Relaxed structures from a DFT study of interstitial Os in Os2Al3 (I4/mmm)

They can include metastable forms and reference structures, such as a clean host or a free molecule. Learned potentials proposed many of the starting structures, and made any amorphous part.

A periodic cell (Al75Os51), relaxed in r2SCAN:
126
Lattice="7.7646 -7.7646 7.086 7.7646 7.7646 7.086 -7.7646 7.7646 7.086" pbc="T T T"
Os 1.548 -1.525 1.525
Os 1.557 1.57 1.536
Os -1.579 1.595 1.557
Al -0.003 0.018 2.792
Al 0.079 3.077 2.866
Al 4.616 -1.459 4.244
Al 1.555 -1.541 4.318
Al -1.535 1.567 4.343
Al 1.571 1.554 4.338
Al 4.67 1.563 4.317
Al -4.66 4.692 4.343
Al 1.564 4.69 4.348
Al 4.668 4.667 4.331
Al -1.547 4.68 4.429
Os 3.133 -3.117 5.552
Os 0.013 0.01 5.584
Os 3.108 0.019 5.574
Os -3.112 3.115 5.6
Os 0.024 3.107 5.604
Os 3.113 3.117 5.58
Al 7.749 -7.748 7.098
Os 6.78 -2.522 7.098
Al 1.554 -1.553 7.098
Al 4.472 -1.476 7.098
Al -1.545 1.546 7.098
Al 1.571 1.559 7.098
Al 4.652 1.579 7.098
Al -4.681 4.681 7.098
Al -1.544 4.683 7.098
Al 1.58 4.675 7.098
Al 4.659 4.672 7.098
Al 7.767 4.684 7.098
Al 1.531 7.758 7.098
Os 3.133 -3.117 8.644
Os 9.299 -3.061 8.59
Os 0.013 0.01 8.611
Os 3.108 0.019 8.622
Os 6.242 -0.004 8.59
Os -3.112 3.115 8.596
Os 0.025 3.108 8.592
Os 3.113 3.117 8.616
Os 6.211 3.118 8.609
Os 9.319 3.133 8.619
Os 0.008 6.235 8.597
Os 3.118 6.224 8.613
Os 6.213 6.231 8.614
Os -3.119 6.251 8.591
Os -3.11 9.339 8.616
Os -0.003 9.344 8.613
Os 3.059 9.286 8.587
Os 9.406 0.104 8.746
Os 5.991 -3.311 9.057
Al -1.547 4.68 9.767
Al 1.564 4.691 9.848
Al -1.537 7.791 9.848
Al 1.555 -1.541 9.878
Al 7.754 -1.548 9.884
Al -1.535 1.568 9.853
Al 1.572 1.554 9.857
Al 4.67 1.564 9.878
Al 7.74 1.591 9.894
Al -4.659 4.692 9.853
Al 4.668 4.668 9.865
Al 7.763 4.678 9.869
Al -4.672 7.798 9.858
Al 1.544 7.771 9.876
Al 4.658 7.775 9.878
Al 4.615 -1.459 9.952
Al 4.453 10.68 9.973
Al 12.217 2.915 11.309
Al 0.08 3.077 11.329
Al -0.003 0.018 11.404
Al 3.092 0.033 11.424
Al 6.228 0.026 11.434
Al 9.308 0.006 11.406
Al 12.422 0.01 11.404
Al 3.102 3.132 11.403
Al 6.205 3.13 11.417
Al 9.312 3.12 11.404
Al -0.01 6.217 11.398
Al 3.129 6.203 11.388
Al 6.216 6.225 11.412
Al 3.107 9.334 11.429
Al -0.024 9.355 11.388
Al -0.002 12.443 11.412
Os -1.772 4.452 12.224
Os 1.642 7.868 12.535
Os -1.579 1.596 12.638
Os 1.547 -1.525 12.67
Os 4.645 -1.514 12.69
Os 7.773 -1.53 12.685
Os 10.882 -1.541 12.669
Os 10.823 1.521 12.695
Os 1.557 1.57 12.66
Os 4.655 1.575 12.666
Os 7.762 1.58 12.669
Os 1.535 4.704 12.691
Os 4.656 4.673 12.672
Os 7.769 4.675 12.668
Os -1.522 7.761 12.692
Os 4.671 7.782 12.663
Os -1.553 10.883 12.672
Os 1.555 10.898 12.662
Al 3.097 0.033 14.184
Al 6.213 0.041 14.184
Al 12.442 0.019 14.184
Al 0.062 2.935 14.184
Al 12.336 3.034 14.184
Al 3.117 3.114 14.184
Al 6.21 3.121 14.184
Al 9.321 3.139 14.184
Al 6.222 6.229 14.184
Al 3.188 6.251 14.184
Al 0.552 6.778 14.184
Al 3.123 9.349 14.184
Al 0.024 9.415 14.184
Os 4.656 4.673 15.695
Os 7.769 4.675 15.7
Os 4.671 7.782 15.705
Al 3.107 9.334 16.939
Al 3.102 3.132 16.964
Al 6.205 3.13 16.951
Al 9.312 3.12 16.964
Al 3.129 6.203 16.98
Al 6.216 6.225 16.955
Os 6.213 6.231 19.754

A periodic cell (Al75Os51), relaxed in r2SCAN:
126
Lattice="7.7646 -7.7646 7.086 7.7646 7.7646 7.086 -7.7646 7.7646 7.086" pbc="T T T"
Os 1.527 1.555 1.523
Al 4.665 -1.577 4.29
Al 1.531 1.555 4.315
Al 4.678 1.555 4.282
Al 1.519 4.683 4.282
Al 4.665 4.688 4.29
Os 3.127 -0.073 5.48
Os -0.098 3.173 5.469
Os 3.127 3.184 5.48
Al 7.73 -4.68 7.085
Al 4.676 -1.546 7.085
Al 7.749 -1.546 7.085
Al 0.447 1.556 7.085
Al 2.682 1.555 7.085
Al 5.052 1.555 7.085
Al 1.512 4.633 7.085
Al -1.583 4.694 7.085
Al 4.676 4.656 7.085
Al 7.749 4.657 7.085
Os 6.188 -3.102 8.596
Os 9.288 -3.107 8.587
Os 6.226 -0.023 8.632
Os 9.298 -0.004 8.612
Os 6.226 3.134 8.632
Os 9.298 3.115 8.612
Os -3.142 6.195 8.597
Os -0.028 6.202 8.594
Os 3.071 6.193 8.585
Os 6.188 6.213 8.596
Os 9.288 6.218 8.587
Os -3.126 9.32 8.607
Os -0.025 9.32 8.597
Os 3.072 9.32 8.595
Os 6.166 9.32 8.612
Os 3.127 -0.073 8.69
Os -0.098 3.173 8.701
Os 3.127 3.184 8.69
Al 7.738 -4.65 9.85
Al 4.601 7.745 9.84
Al -1.567 7.755 9.846
Al 1.523 7.756 9.837
Al 7.738 7.761 9.85
Al 4.665 -1.577 9.88
Al 7.758 -1.562 9.861
Al 10.811 -1.575 9.874
Al 1.531 1.555 9.855
Al 4.678 1.556 9.887
Al 7.755 1.555 9.883
Al 10.809 1.555 9.898
Al -1.615 4.696 9.899
Al 1.518 4.683 9.888
Al 4.665 4.688 9.88
Al 7.758 4.673 9.861
Al 10.811 4.686 9.874
Al -4.68 7.761 9.854
Al 6.148 9.32 11.329
Al 6.149 -3.069 11.357
Al 3.085 -0.003 11.402
Al 6.198 -0.009 11.41
Al 9.288 -0.008 11.419
Al 12.365 -0.019 11.416
Al -0.026 3.115 11.406
Al 3.085 3.114 11.402
Al 6.198 3.12 11.41
Al 9.287 3.119 11.419
Al 12.365 3.13 11.416
Al -0.007 6.203 11.395
Al 3.046 6.189 11.382
Al 6.149 6.179 11.357
Al 9.283 6.192 11.368
Al -0.009 9.32 11.373
Al 3.044 9.32 11.357
Al -0.007 12.437 11.395
Al 3.046 12.45 11.382
Os 1.527 1.555 12.646
Os 4.639 1.555 12.649
Os -1.539 7.741 12.624
Os 7.667 7.702 12.555
Os 1.534 7.76 12.643
Os 4.604 7.758 12.633
Os -1.539 10.899 12.624
Os 1.534 10.879 12.643
Os 4.604 10.882 12.633
Os 4.623 -1.569 12.658
Os 7.737 -1.563 12.662
Os 10.836 -1.571 12.671
Os 7.74 1.555 12.658
Os 10.836 1.555 12.661
Os -1.577 4.662 12.66
Os 1.524 4.657 12.668
Os 4.623 4.68 12.658
Os 7.737 4.674 12.662
Os 10.836 4.682 12.671
Al 3.086 0.016 14.171
Al 6.181 0.006 14.171
Al 9.281 0.007 14.171
Al 12.395 0.003 14.171
Al 15.495 0.026 14.171
Al 3.086 3.094 14.171
Al 6.181 3.104 14.171
Al 9.281 3.104 14.171
Al 12.395 3.107 14.171
Al 3.053 6.209 14.171
Al 6.181 6.182 14.171
Al 9.276 6.243 14.171
Al 0.024 9.32 14.171
Al 3.009 9.32 14.171
Os 5.883 9.32 14.171
Al 3.053 12.431 14.171
Os 4.623 4.68 15.683
Os 7.737 4.674 15.68
Os 10.836 4.682 15.671
Os 4.604 7.758 15.709
Os 4.604 10.882 15.709
Os 7.667 7.702 15.786
Al 3.085 3.114 16.94
Al 6.198 3.12 16.932
Al 9.287 3.119 16.923
Al 12.365 3.13 16.926
Al 6.149 6.179 16.985
Al 9.283 6.192 16.974
Al 6.148 9.32 17.013
Al 7.738 7.761 18.492
Os 6.188 6.213 19.746
Os 6.166 9.32 19.73
Os 9.288 6.218 19.755

A periodic cell (Al75Os51), relaxed in r2SCAN:
126
Lattice="7.7646 -7.7646 7.086 7.7646 7.7646 7.086 -7.7646 7.7646 7.086" pbc="T T T"
Os -1.548 1.547 1.518
Os 1.55 1.552 1.524
Al 3.029 0.045 2.853
Al -1.508 4.581 4.232
Al 1.536 1.568 4.326
Al 4.642 1.555 4.331
Al -4.648 4.67 4.3
Al 1.551 4.663 4.306
Al 4.656 4.662 4.315
Al 4.654 -1.557 4.416
Os -0.006 0.005 5.567
Os 3.082 0.015 5.592
Os -0.001 3.103 5.562
Os 3.094 3.113 5.572
Al 4.651 -1.56 7.086
Al 7.749 1.537 7.086
Al 1.535 1.563 7.085
Al 4.652 1.577 7.086
Al -1.366 4.598 7.086
Al 7.685 4.636 7.086
Al 1.553 4.676 7.086
Al 4.649 4.658 7.086
Os -3.676 5.646 7.085
Al 1.55 7.748 7.086
Os 6.226 -3.129 8.579
Os 9.324 -3.117 8.599
Os -0.006 0.005 8.604
Os 3.082 0.015 8.579
Os 6.219 0.008 8.584
Os 9.316 -0.011 8.607
Os -0.001 3.104 8.609
Os 3.094 3.113 8.599
Os 6.2 3.105 8.607
Os -0.027 6.24 8.631
Os 3.102 6.212 8.601
Os 6.216 6.213 8.597
Os 9.337 6.183 8.578
Os -3.078 9.292 8.632
Os 3.11 9.307 8.601
Os 0.048 9.366 8.575
Os 9.23 3.019 8.734
Os -2.883 6.432 9.045
Al 7.78 -4.676 9.845
Al 4.653 -1.558 9.755
Al 7.766 -1.57 9.841
Al 1.535 1.569 9.845
Al 4.642 1.555 9.841
Al 7.764 1.553 9.841
Al -1.508 4.58 9.94
Al -4.647 4.67 9.872
Al 1.551 4.664 9.865
Al 4.655 4.662 9.857
Al 7.743 4.685 9.882
Al 1.559 7.767 9.866
Al 4.666 7.757 9.852
Al 7.77 7.755 9.866
Al -1.347 7.972 9.961
Al 3.028 0.046 11.317
Al 6.418 0.207 11.297
Al 9.323 0.002 11.392
Al 12.431 -0.008 11.405
Al 0.015 3.089 11.412
Al 3.11 3.105 11.392
Al 6.214 3.113 11.392
Al 9.327 3.116 11.393
Al 12.408 3.096 11.422
Al 0.001 6.195 11.416
Al 3.108 6.209 11.4
Al 6.204 6.22 11.405
Al 9.308 6.197 11.421
Al 0 9.318 11.417
Al 3.131 9.296 11.375
Al 6.202 9.323 11.391
Al -0.021 12.449 11.376
Os 4.88 -1.332 12.212
Os 1.465 10.783 12.523
Os 7.738 -1.525 12.626
Os 4.686 1.527 12.626
Os 1.55 1.552 12.648
Os 10.867 -1.553 12.656
Os -1.548 1.547 12.654
Os 10.874 1.542 12.656
Os 7.812 1.601 12.683
Os -1.539 4.636 12.678
Os 1.559 4.648 12.658
Os 4.658 4.656 12.656
Os 7.754 4.663 12.656
Os 10.863 4.652 12.672
Os -1.546 7.772 12.674
Os 1.552 7.753 12.65
Os 4.66 7.769 12.66
Os -1.564 10.87 12.651
Os 4.63 10.89 12.68
Al 12.426 0.001 14.172
Al 15.519 0.008 14.172
Al 6.299 0.089 14.172
Al 3.045 0.189 14.172
Al 0.01 3.089 14.172
Al 3.122 3.106 14.172
Al 6.194 3.103 14.172
Al 9.34 3.129 14.172
Al 12.423 3.081 14.172
Al 0.023 6.205 14.172
Al 3.104 6.203 14.172
Al 6.213 6.215 14.172
Al 9.292 6.212 14.172
Al 3.083 9.235 14.172
Al 6.219 9.308 14.172
Al 2.558 11.871 14.172
Os 4.659 4.656 15.688
Os 7.754 4.663 15.687
Os 10.863 4.652 15.671
Os 4.66 7.769 15.683
Os 4.63 10.89 15.664
Al 9.328 3.116 16.95
Al 12.408 3.096 16.921
Al 3.108 6.209 16.944
Al 6.204 6.219 16.939
Al 9.308 6.197 16.922
Al 3.11 3.105 16.952
Al 6.214 3.113 16.952
Al 3.131 9.296 16.968
Al 6.202 9.323 16.952
Al 7.77 7.755 18.477
Os 6.216 6.213 19.747
Os 9.338 6.183 19.765

A periodic cell (Al75Os51), relaxed in r2SCAN:
126
Lattice="7.7646 -7.7646 7.086 7.7646 7.7646 7.086 -7.7646 7.7646 7.086" pbc="T T T"
Os 1.554 -1.551 1.524
Os -1.53 1.537 1.493
Os 1.559 1.547 1.518
Al 0.017 -0.016 2.76
Al 3.06 -3.028 2.854
Al -1.477 1.508 4.232
Al 1.538 -1.536 4.326
Al 4.674 -1.544 4.336
Al 1.548 1.562 4.305
Al 4.651 1.56 4.319
Al -1.564 4.646 4.3
Al 1.575 4.632 4.29
Al 4.662 4.655 4.314
Al 4.664 -4.655 4.416
Os 3.092 -3.084 5.592
Os 0.003 0 5.561
Os 3.101 0.005 5.567
Os -0.019 3.134 5.594
Os 3.102 3.103 5.574
Al 4.667 -4.652 7.086
Al 7.741 -1.577 7.086
Al 1.543 -1.536 7.086
Al 4.659 -1.529 7.086
Al 1.563 1.544 7.086
Al 4.656 1.551 7.086
Os -2.537 3.67 7.086
Al 7.765 4.641 7.086
Al 1.633 4.681 7.086
Al 4.668 4.659 7.086
Al -1.005 5.21 7.086
Al 4.665 7.74 7.086
Al -7.748 7.754 7.086
Os 3.091 -3.083 8.579
Os 6.219 -3.1 8.585
Os 9.328 -3.111 8.601
Os 0.002 0 8.61
Os 3.101 0.005 8.604
Os 6.208 0.01 8.601
Os 9.269 -0.049 8.575
Os -0.019 3.134 8.578
Os 3.102 3.103 8.597
Os 6.215 3.105 8.601
Os 9.344 3.077 8.631
Os -3.077 6.191 8.578
Os 3.117 6.212 8.607
Os 6.223 6.204 8.599
Os -3.107 9.313 8.597
Os 0.001 9.328 8.607
Os 3.099 9.309 8.584
Os 0.088 6.298 8.734
Al 4.664 -4.655 9.755
Al 7.774 -4.645 9.836
Al 1.537 -1.536 9.845
Al 4.674 -1.544 9.835
Al 1.553 7.763 9.841
Al 4.676 7.761 9.841
Al 7.754 -1.564 9.864
Al -1.476 1.508 9.939
Al 7.758 1.55 9.866
Al 1.547 1.562 9.866
Al 4.651 1.56 9.853
Al -1.564 4.646 9.871
Al 1.575 4.633 9.882
Al 4.662 4.655 9.857
Al 7.766 4.653 9.866
Al -4.649 7.758 9.866
Al -1.578 7.785 9.882
Al 10.664 1.344 9.961
Al 3.06 -3.027 11.317
Al 2.899 9.109 11.297
Al 0.017 -0.016 11.412
Al 3.116 -0.006 11.391
Al 6.186 0.021 11.376
Al 9.317 -0.001 11.417
Al 12.441 -0.003 11.417
Al 0.01 3.12 11.421
Al 3.114 3.097 11.405
Al 6.209 3.108 11.4
Al 9.316 3.122 11.416
Al -0.01 6.2 11.393
Al 3.104 6.204 11.391
Al 6.207 6.212 11.392
Al -0.006 9.314 11.392
Al 0.001 12.418 11.392
Os 4.435 10.651 12.212
Os 7.852 -1.467 12.523
Os 1.554 -1.551 12.648
Os 4.631 7.789 12.626
Os 1.579 10.842 12.626
Os 4.687 -1.574 12.679
Os 10.882 -1.553 12.651
Os -1.53 1.538 12.678
Os 1.559 1.547 12.653
Os 4.657 1.548 12.66
Os 10.863 1.544 12.674
Os 7.766 1.563 12.651
Os -1.546 4.664 12.672
Os 1.563 4.654 12.656
Os 4.659 4.661 12.656
Os 7.758 4.669 12.658
Os 1.505 7.715 12.683
Os -1.557 7.774 12.656
Os -1.55 10.87 12.656
Al 3.098 0.009 14.172
Al 9.333 0.015 14.172
Al 6.235 0.081 14.172
Al 0.026 3.105 14.172
Al 3.105 3.102 14.172
Al 6.213 3.114 14.172
Al 9.295 3.111 14.172
Al 3.123 6.213 14.172
Al 6.195 6.21 14.172
Al 6.273 9.128 14.172
Al 3.018 9.228 14.172
Al 0.003 9.334 14.172
Al 2.919 12.483 14.172
Os 4.659 4.661 15.687
Os 7.758 4.669 15.685
Os 4.631 7.79 15.718
Os 4.435 10.649 16.131
Al 3.114 3.097 16.939
Al 6.209 3.108 16.943
Al 9.316 3.122 16.927
Al 3.103 6.204 16.952
Al 6.207 6.212 16.951
Os 6.223 6.204 19.744

A periodic cell (Al75Os51), relaxed in r2SCAN:
126
Lattice="7.7646 -7.7646 7.086 7.7646 7.7646 7.086 -7.7646 7.7646 7.086" pbc="T T T"
Os -1.532 1.534 1.509
Os 1.549 1.554 1.525
Al -1.36 1.412 4.203
Al 4.662 -1.544 4.327
Al 1.571 1.537 4.301
Al 4.654 1.538 4.319
Al -1.569 4.659 4.336
Al 1.573 4.659 4.309
Al 4.657 4.659 4.307
Os 0.015 3.068 5.542
Os 3.119 -3.106 5.573
Os 0.043 -0.041 5.599
Os 3.111 -0.004 5.581
Os 3.11 3.1 5.566
Os -3.376 4.658 6.395
Al 4.662 -4.659 7.1
Al 7.752 -4.63 7.104
Al 4.662 -1.553 7.1
Al 7.752 -1.582 7.104
Al -1.412 1.489 7.127
Al 7.748 1.549 7.083
Al 1.569 1.557 7.085
Al 4.654 1.552 7.086
Al 1.6 4.659 7.086
Al 4.65 4.659 7.085
Al 7.585 4.659 7.094
Al -4.761 7.794 7.119
Al 1.569 7.76 7.085
Al 4.654 7.765 7.086
Al -1.153 4.659 7.173
Os 6.193 -3.106 8.64
Os 9.33 -3.106 8.613
Os 0.014 -0.004 8.613
Os 3.096 0.01 8.602
Os 6.233 0.019 8.595
Os 9.314 -0.002 8.611
Os 0.025 3.087 8.638
Os 3.11 3.106 8.606
Os 6.185 3.097 8.612
Os -3.101 6.23 8.575
Os 0.025 6.231 8.638
Os 3.11 6.211 8.606
Os 6.185 6.22 8.612
Os -3.101 9.294 8.589
Os 0.014 9.321 8.613
Os 3.096 9.307 8.602
Os 3.136 -3.106 8.666
Os 9.248 3.044 8.695
Os 9.248 6.274 8.695
Al 7.779 -4.636 9.864
Al 7.779 -1.575 9.864
Al 4.687 -1.467 9.871
Al -1.541 1.547 9.879
Al 4.647 1.548 9.852
Al 1.544 1.579 9.851
Al 7.767 1.575 9.855
Al -4.656 4.659 9.878
Al -1.551 4.659 9.877
Al 1.573 4.659 9.882
Al 4.652 4.659 9.871
Al 7.708 4.659 9.905
Al 1.544 7.738 9.851
Al 7.767 7.742 9.855
Al -4.649 7.768 9.878
Al -1.542 7.77 9.879
Al 4.647 7.769 9.852
Al 4.687 10.784 9.871
Al 2.967 0.088 11.329
Al 6.404 0.141 11.29
Al 2.967 9.229 11.328
Al -0.007 0.018 11.392
Al 9.336 0.016 11.387
Al 12.419 0.015 11.405
Al -0.005 3.117 11.407
Al 3.105 3.109 11.41
Al 6.199 3.102 11.418
Al 9.327 3.118 11.405
Al 12.426 3.097 11.413
Al -0.005 6.2 11.407
Al 3.105 6.208 11.41
Al 6.199 6.215 11.418
Al 9.327 6.199 11.405
Al -0.007 9.299 11.392
Al -0.03 12.423 11.383
Os 4.764 -1.076 12.518
Os 4.764 10.393 12.518
Os 7.78 -1.515 12.628
Os -1.564 10.856 12.644
Os 1.531 10.852 12.64
Os 10.875 -1.548 12.652
Os -1.551 1.553 12.663
Os 1.534 1.582 12.681
Os 4.657 1.57 12.69
Os 7.807 1.594 12.685
Os 10.876 1.556 12.667
Os -1.562 4.659 12.659
Os 1.554 4.659 12.664
Os 4.655 4.659 12.668
Os 7.756 4.659 12.663
Os 1.533 7.735 12.681
Os 4.657 7.747 12.69
Os -1.551 7.764 12.663
Al 15.513 0.004 14.17
Al 6.352 0.064 14.213
Al 3.095 3.123 14.186
Al 6.225 3.119 14.186
Al 9.34 3.142 14.189
Al 3.095 6.195 14.186
Al 6.225 6.199 14.186
Al 9.34 6.175 14.189
Al 3.003 9.288 14.205
Al 2.349 12.423 14.369
Os 4.664 4.659 15.693
Os 7.756 4.659 15.705
Os 4.663 7.787 15.675
Os 4.663 10.852 15.661
Al 3.115 3.096 16.947
Al 9.298 3.106 16.94
Al 3.115 6.222 16.947
Al 9.298 6.212 16.94
Al 6.202 3.09 16.95
Al 6.202 6.228 16.95
Al 3.115 9.314 16.964
Al 10.813 4.659 18.4
Os 6.2 6.226 19.73
Os 9.295 6.229 19.727

A periodic cell (Al75Os51), relaxed in r2SCAN:
126
Lattice="7.7646 -7.7646 7.086 7.7646 7.7646 7.086 -7.7646 7.7646 7.086" pbc="T T T"
Os 1.565 1.53 1.5
Al -1.561 4.606 4.243
Al 4.644 -1.568 4.321
Al 1.556 -1.549 4.309
Al 1.569 1.505 4.297
Al 4.645 1.543 4.316
Al 1.58 4.606 4.272
Al 4.639 4.656 4.325
Os 0 3.062 5.548
Os 3.101 -0.018 5.583
Os 3.079 3.081 5.573
Al 7.755 -4.677 7.085
Al 4.674 -1.576 7.085
Al 7.733 -1.576 7.085
Al 1.549 1.511 7.086
Al 4.665 1.544 7.085
Al 7.743 1.544 7.085
Os -1.561 4.343 7.086
Al 1.578 4.638 7.086
Al 4.655 4.64 7.085
Al 7.753 4.639 7.085
Al -1.553 6.673 7.086
Al -4.638 7.734 7.085
Al 1.517 7.734 7.086
Al 4.655 7.738 7.085
Al 7.752 7.739 7.085
Os 6.204 -3.14 8.612
Os 9.311 -3.119 8.596
Os 3.101 -0.018 8.588
Os 6.204 -0.015 8.61
Os 9.306 -0.018 8.588
Os 0 3.062 8.623
Os 3.079 3.081 8.598
Os 6.204 3.097 8.608
Os 9.329 3.081 8.598
Os 3.086 6.195 8.595
Os 6.204 6.197 8.598
Os 9.322 6.195 8.595
Os 3.077 9.294 8.586
Os 6.203 9.294 8.596
Os -3.177 6.126 8.699
Os 0.058 6.123 8.703
Os 0.066 9.348 8.689
Os -3.192 9.35 8.693
Al 7.778 -4.706 9.84
Al 4.645 -1.568 9.85
Al 4.64 4.656 9.846
Al 7.768 4.656 9.847
Al 4.64 7.745 9.838
Al 7.767 7.746 9.838
Al 7.763 -1.568 9.85
Al 1.556 -1.549 9.862
Al 1.569 1.505 9.875
Al 4.645 1.543 9.855
Al 7.762 1.543 9.855
Al -1.561 4.607 9.928
Al 1.58 4.607 9.9
Al 10.828 4.608 9.899
Al -4.69 7.74 9.889
Al 1.567 7.742 9.889
Al -1.561 7.754 9.856
Al 3.076 -0.025 11.368
Al 6.204 -0.011 11.401
Al 9.331 -0.023 11.368
Al 12.405 -0.019 11.419
Al 0.013 3.059 11.417
Al 3.071 3.124 11.376
Al 6.203 3.136 11.369
Al 9.335 3.122 11.377
Al 12.394 3.059 11.417
Al -0.001 6.197 11.407
Al 3.086 6.216 11.395
Al 6.204 6.213 11.373
Al -0.003 9.308 11.402
Al 3.074 9.27 11.383
Al 6.204 9.267 11.358
Al 0.004 12.42 11.41
Al 3.064 12.373 11.358
Os 4.588 -1.638 12.558
Os 7.823 -1.641 12.555
Os 4.573 1.585 12.564
Os 7.83 1.583 12.568
Os -1.561 4.624 12.644
Os 4.625 4.684 12.624
Os 7.783 4.684 12.624
Os -1.561 7.75 12.647
Os 4.644 7.757 12.644
Os 7.763 7.756 12.644
Os 4.642 10.828 12.635
Os -1.561 10.861 12.649
Os 10.85 -1.57 12.662
Os 1.565 1.529 12.671
Os 10.842 1.529 12.671
Os 1.546 4.646 12.66
Os 10.861 4.646 12.66
Os 1.542 7.747 12.669
Os 1.564 10.846 12.659
Al 6.196 1.144 14.172
Al 3.103 3.135 14.171
Al 9.305 3.134 14.171
Al 12.416 3.089 14.171
Al 6.204 3.512 14.172
Al 3.102 6.207 14.172
Al 6.203 6.247 14.172
Al 9.305 6.207 14.172
Al 6.204 9.232 14.172
Al 3.093 9.276 14.172
Al 3.065 12.405 14.172
Os 10.861 4.646 15.683
Os 4.625 4.684 15.719
Os 7.783 4.684 15.719
Os 4.644 7.756 15.699
Os 7.763 7.756 15.699
Os 4.642 10.828 15.709
Al 12.394 3.059 16.926
Al 3.086 6.216 16.948
Al 3.07 3.124 16.967
Al 6.203 3.136 16.974
Al 9.336 3.122 16.966
Al 6.204 6.213 16.97
Al 3.073 9.269 16.961
Al 6.204 9.267 16.985
Al 7.767 7.746 18.505
Os 6.204 6.197 19.745
Os 9.322 6.195 19.748
Os 6.203 9.295 19.747

A periodic cell (Al75Os51), relaxed in r2SCAN:
126
Lattice="7.7646 -7.7646 7.086 7.7646 7.7646 7.086 -7.7646 7.7646 7.086" pbc="T T T"
Os 1.544 1.541 1.513
Al 4.626 -1.552 4.331
Al 1.536 1.557 4.306
Al 4.64 1.555 4.314
Al 1.543 4.66 4.306
Al 4.651 4.65 4.319
Os -2.899 3.326 5.126
Os -0.042 3.133 5.54
Os 3.079 0.006 5.572
Os 3.087 3.105 5.57
Al 7.733 -1.569 7.086
Al 4.637 -1.53 7.086
Al -1.381 1.491 7.086
Al 7.668 1.529 7.086
Al 1.537 1.569 7.086
Al 4.634 1.551 7.086
Al 1.535 4.641 7.086
Al -1.481 4.746 7.086
Al 4.646 4.659 7.086
Al 7.739 4.666 7.086
Al -4.735 4.846 7.086
Al 4.643 7.739 7.086
Al 7.759 7.746 7.086
Al -4.658 7.764 7.086
Al -1.586 7.761 7.086
Os 6.203 -3.099 8.584
Os 9.301 -3.118 8.607
Os 3.079 0.006 8.599
Os 6.185 -0.002 8.607
Os -0.042 3.133 8.632
Os 3.087 3.105 8.602
Os 6.2 3.107 8.597
Os 9.321 3.076 8.578
Os -3.093 6.185 8.632
Os 3.094 6.201 8.601
Os 6.201 6.205 8.604
Os 9.3 6.21 8.61
Os 0.032 6.259 8.575
Os -3.122 9.314 8.602
Os -0.026 9.321 8.601
Os 3.083 9.31 8.585
Os 6.211 9.294 8.579
Os 9.214 -0.088 8.734
Os -2.897 3.324 9.045
Al 7.751 -4.676 9.841
Al 4.626 -1.552 9.841
Al 7.749 -1.554 9.841
Al 7.764 7.746 9.846
Al 4.628 7.754 9.836
Al 1.536 1.557 9.866
Al 4.64 1.555 9.857
Al 7.727 1.578 9.882
Al 7.754 4.648 9.866
Al 1.543 4.66 9.866
Al 4.651 4.651 9.853
Al 10.778 4.701 9.939
Al -4.67 7.763 9.866
Al -1.566 7.77 9.866
Al 1.547 7.774 9.864
Al -1.362 4.865 9.961
Al 6.403 -2.899 11.297
Al 6.242 9.239 11.318
Al 3.095 -0.002 11.392
Al 6.198 0.006 11.392
Al 9.312 0.01 11.393
Al 12.392 -0.011 11.422
Al -0.014 3.088 11.417
Al 3.093 3.102 11.4
Al 6.188 3.113 11.405
Al 9.292 3.09 11.422
Al -0.016 6.211 11.417
Al 3.115 6.189 11.376
Al 6.186 6.216 11.391
Al 9.285 6.225 11.412
Al -0.037 9.342 11.376
Al 3.101 9.328 11.386
Al -0.01 12.413 11.391
Al 12.403 3.101 11.503
Os 1.45 7.677 12.523
Os 4.671 -1.58 12.626
Os 7.748 7.761 12.648
Os 10.859 -1.564 12.657
Os 7.797 -1.506 12.683
Os 1.544 1.541 12.658
Os 4.643 1.549 12.656
Os 10.848 1.545 12.672
Os 7.739 1.556 12.657
Os 1.536 4.647 12.651
Os -1.561 4.666 12.674
Os 4.645 4.662 12.66
Os 7.743 4.663 12.654
Os 10.832 4.672 12.678
Os -1.58 7.763 12.651
Os 4.614 7.784 12.68
Os 1.557 10.841 12.68
Os -1.564 10.871 12.66
Al 9.325 0.022 14.172
Al 0.007 3.099 14.172
Al 3.089 3.096 14.172
Al 6.197 3.108 14.172
Al 9.276 3.105 14.172
Al 12.4 3.097 14.172
Al 3.067 6.13 14.172
Al 6.204 6.201 14.172
Al 9.285 6.221 14.172
Al 2.541 8.766 14.172
Os 4.075 10.303 14.172
Os 4.645 4.662 15.683
Os 7.743 4.663 15.69
Os 10.832 4.673 15.665
Os 4.614 7.784 15.665
Os 7.748 7.761 15.696
Al 12.402 3.1 16.841
Al 3.093 3.102 16.944
Al 6.189 3.113 16.939
Al 9.292 3.09 16.922
Al 9.285 6.226 16.932
Al 3.115 6.189 16.968
Al 6.186 6.216 16.952
Al 6.242 9.237 17.027
Al 3.102 9.328 16.958
Al 10.777 4.703 18.404
Al 7.765 7.746 18.499
Os 6.201 6.205 19.74
Os 9.3 6.21 19.734
Os 6.21 9.294 19.764
